Relaxed point defects in Nb5BGe3 (P63/mcm)

Each is one defect in a periodic cell, named by the atoms that it adds and removes. Nearby atoms may have rearranged, and its site needn't be the most stable one. Unless it was free, the lattice is the bulk crystal's, which may come from another functional.

One interstitial H atom (B4Ge12HNb20), relaxed in r2SCAN with the lattice free:
37
Lattice="3.859 -6.6999 0.0126 7.7318 0.008 -0.0126 -0.018 -0.0312 10.739" pbc="T T T"
Nb 5.723 -6.671 1.345
Ge 5.403 -3.988 1.321
Ge 1.539 -2.658 1.331
Nb 6.766 -1.58 1.328
Nb 10.643 -5.064 1.377
Ge 4.579 -0.015 1.469
B 3.852 -6.683 2.717
Nb 7.71 -4.425 2.678
Nb 3.845 -2.253 2.687
Ge 6.952 -6.68 4.017
Nb 4.809 -5.045 4.037
Ge 2.3 -4.007 4.028
Ge 6.169 -2.659 4.018
Nb 0.939 -1.618 4.011
Nb 9.697 -6.686 4.056
B 3.87 -6.69 5.369
Nb 7.721 -4.441 5.357
Nb 3.851 -2.207 5.357
Nb 5.745 -6.679 6.715
Ge 8.494 -6.663 6.697
Nb 2.921 -5.038 6.669
Ge 5.402 -3.988 6.695
Ge 1.544 -2.664 6.709
Nb 6.788 -1.617 6.677
B 3.856 -6.677 8.021
Nb 7.702 -4.439 8.035
Nb 3.888 -2.178 8.027
Ge 2.317 -3.933 9.244
Nb 9.722 -6.66 9.336
Ge 6.945 -6.679 9.395
Nb 4.766 -5.045 9.386
Ge 6.17 -2.66 9.392
Nb 0.921 -1.604 9.381
B 3.831 -6.688 10.739
H 9.345 -5.399 10.726
Nb 7.71 -4.456 10.726
Nb 3.836 -2.219 10.726
